Relaxed structures: ZnO/Mg0.1875Zn0.8125O on In0.375Al0.625N(0001)

Each layer is strained to the substrate's lattice, and an alloy is one quasirandom cell.

Bulk Mg0.1875Zn0.8125O, strained in its (0001) plane (Mg0.1875Zn0.8125O), relaxed in r2SCAN+rVV10:
{"group": "Cm", "cell": {"a": 11.317, "b": 6.534, "c": 10.254, "beta": 90.0}, "sites": [["Mg", "2a", 0.1642, 0.5, 0.1205], ["Mg", "2a", 0.1647, 0, 0.1208], ["Mg", "2a", 0.3334, 0.5, 0.3712], ["O", "2a", 0.1666, 0, 0.3135], ["O", "2a", 0.1668, 0, 0.8162], ["O", "2a", 0.1672, 0.5, 0.8171], ["O", "2a", 0.1679, 0.5, 0.313], ["O", "2a", 0.3316, 0, 0.0659], ["O", "2a", 0.3318, 0.5, 0.068], ["O", "2a", 0.3336, 0.5, 0.5634], ["O", "2a", 0.3336, 0, 0.5655], ["O", "4b", 0.0832, 0.2499, 0.0655], ["O", "4b", 0.0839, 0.2505, 0.5659], ["O", "4b", 0.4164, 0.2505, 0.8153], ["O", "4b", 0.4169, 0.2508, 0.316], ["Zn", "2a", 0.1671, 0, 0.6222], ["Zn", "2a", 0.1679, 0.5, 0.6234], ["Zn", "2a", 0.3336, 0, 0.3714], ["Zn", "2a", 0.334, 0, 0.8724], ["Zn", "2a", 0.3341, 0.5, 0.8744], ["Zn", "4b", 0.0827, 0.2498, 0.8721], ["Zn", "4b", 0.084, 0.2517, 0.372], ["Zn", "4b", 0.4167, 0.2507, 0.6218], ["Zn", "4b", 0.417, 0.2488, 0.1218]]}

A superlattice of the two layers (6 Mg, 48 O and 42 Zn atoms), relaxed in r2SCAN:
96
Lattice="6.534 0 0 -3.267 5.6586 0 0 0 30.8063" pbc="T T T"
O 3.267 3.773 0.644
O 1.635 0.945 0.667
O 4.899 0.945 0.667
O 0 3.774 0.668
Zn 0 1.887 1.249
Zn -1.638 4.714 1.249
Zn 1.638 4.714 1.249
Zn 3.267 1.895 1.253
O 0 1.889 3.236
O 3.267 1.891 3.238
O -1.634 4.718 3.236
O 1.634 4.718 3.236
Zn 1.634 0.946 3.821
Zn 4.9 0.946 3.821
Zn 0 3.775 3.82
Zn 3.267 3.776 3.822
O 1.633 0.947 5.809
O 4.901 0.947 5.809
O 0 3.776 5.809
O 3.267 3.777 5.81
Zn 0 1.89 6.395
Zn 3.267 1.89 6.395
Zn -1.633 4.719 6.395
Zn 1.633 4.719 6.395
O 0 1.887 8.384
O 3.267 1.887 8.384
O -1.633 4.717 8.385
O 1.633 4.717 8.385
Zn 1.634 0.945 8.974
Zn 4.9 0.945 8.974
Zn 0 3.773 8.971
Zn 3.267 3.773 8.971
O 1.634 0.945 10.964
O 4.9 0.945 10.964
O 0 3.772 10.96
O 3.267 3.771 10.96
Zn -1.634 4.715 11.546
Zn 1.634 4.715 11.546
Zn 0 1.887 11.554
Zn 3.267 1.887 11.558
O 0 1.886 13.545
O -1.636 4.712 13.534
O 1.636 4.712 13.534
O 3.267 1.887 13.55
Zn 1.632 0.935 14.126
Zn 4.902 0.935 14.126
Zn 0 3.778 14.125
Zn 3.267 3.777 14.136
O 1.631 0.95 16.106
O 4.903 0.95 16.106
O 0 3.755 16.107
O 3.267 3.751 16.123
Mg 0 1.872 16.671
Mg 3.267 1.863 16.668
Zn -1.63 4.721 16.673
Zn 1.63 4.721 16.673
O 0 1.884 18.638
O 3.267 1.901 18.634
O -1.644 4.713 18.662
O 1.644 4.713 18.662
Zn 1.644 0.947 19.235
Zn 4.89 0.947 19.235
Zn 0 3.775 19.227
Mg 3.267 3.77 19.231
O 1.637 0.944 21.223
O 4.897 0.944 21.223
O 0 3.771 21.217
O 3.267 3.768 21.197
Zn 0 1.885 21.8
Zn 3.267 1.893 21.818
Zn -1.639 4.711 21.797
Zn 1.639 4.711 21.797
O 0 1.883 23.79
O 3.267 1.886 23.804
O -1.637 4.709 23.782
O 1.637 4.709 23.782
Zn 1.631 0.932 24.37
Zn 4.903 0.932 24.37
Zn 0 3.775 24.368
Zn 3.267 3.776 24.392
O 1.631 0.949 26.354
O 4.903 0.949 26.354
O 0 3.754 26.351
O 3.267 3.751 26.376
Mg 0 1.872 26.92
Mg 3.267 1.861 26.919
Zn -1.627 4.722 26.925
Zn 1.627 4.722 26.925
O 0 1.885 28.887
O 3.267 1.901 28.886
O -1.643 4.712 28.915
O 1.643 4.712 28.915
Zn 1.643 0.947 29.487
Zn 4.891 0.947 29.487
Zn 0 3.775 29.485
Mg 3.267 3.771 29.485

A superlattice of the two layers (4 Mg, 48 O and 44 Zn atoms), relaxed in r2SCAN:
96
Lattice="6.534 0 0 -3.267 5.6586 0 0 0 30.8063" pbc="T T T"
O 0 1.888 0.67
O 3.267 1.89 0.671
O -1.634 4.717 0.669
O 1.634 4.717 0.669
Zn 1.633 0.945 1.253
Zn 4.901 0.945 1.253
Zn 0 3.775 1.252
Zn 3.267 3.776 1.255
O 1.634 0.947 3.238
O 4.9 0.947 3.238
O 0 3.776 3.238
O 3.267 3.776 3.24
Zn 0 1.89 3.822
Zn 3.267 1.89 3.823
Zn -1.633 4.719 3.823
Zn 1.633 4.719 3.823
O 0 1.89 5.809
O 3.267 1.89 5.809
O -1.633 4.719 5.809
O 1.633 4.719 5.809
Zn 1.634 0.946 6.394
Zn 4.9 0.946 6.394
Zn 0 3.776 6.394
Zn 3.267 3.776 6.393
O 1.634 0.944 8.38
O 4.9 0.944 8.38
O 0 3.774 8.38
O 3.267 3.773 8.38
Zn 0 1.887 8.964
Zn 3.267 1.888 8.966
Zn -1.634 4.716 8.967
Zn 1.634 4.716 8.967
O 0 1.887 10.95
O 3.267 1.888 10.954
O -1.635 4.714 10.954
O 1.635 4.714 10.954
Zn 1.633 0.943 11.537
Zn 4.901 0.943 11.537
Zn 0 3.772 11.538
Zn 3.267 3.772 11.548
O 1.633 0.944 13.522
O 4.901 0.944 13.522
O 0 3.772 13.525
O 3.267 3.774 13.539
Zn 0 1.886 14.115
Zn 3.267 1.88 14.117
Zn -1.628 4.72 14.114
Zn 1.628 4.72 14.114
O 0 1.886 16.099
O 3.267 1.898 16.099
O -1.644 4.712 16.101
O 1.644 4.712 16.101
Zn 1.642 0.94 16.679
Zn 4.892 0.94 16.679
Zn 0 3.781 16.67
Mg 3.267 3.773 16.673
O 3.267 3.769 18.639
O 1.637 0.945 18.667
O 4.897 0.945 18.667
O 0 3.772 18.66
Zn 0 1.887 19.248
Zn -1.639 4.711 19.242
Zn 1.639 4.711 19.242
Zn 3.267 1.894 19.264
O 0 1.884 21.236
O 3.267 1.887 21.248
O -1.637 4.71 21.226
O 1.637 4.71 21.226
Zn 1.632 0.933 21.814
Zn 4.902 0.933 21.814
Zn 0 3.776 21.812
Zn 3.267 3.778 21.835
O 1.631 0.949 23.795
O 4.903 0.949 23.795
O 0 3.754 23.794
O 3.267 3.753 23.817
Mg 0 1.872 24.361
Mg 3.267 1.862 24.359
Zn -1.627 4.722 24.365
Zn 1.627 4.722 24.365
O 0 1.886 26.327
O 3.267 1.903 26.324
O -1.642 4.714 26.353
O 1.642 4.714 26.353
Zn 1.644 0.948 26.924
Zn 4.89 0.948 26.925
Zn 0 3.776 26.922
Mg 3.267 3.773 26.922
O 1.635 0.947 28.909
O 4.899 0.947 28.909
O 0 3.775 28.91
O 3.267 3.776 28.887
Zn 0 1.889 29.49
Zn 3.267 1.897 29.496
Zn -1.638 4.716 29.491
Zn 1.638 4.716 29.491
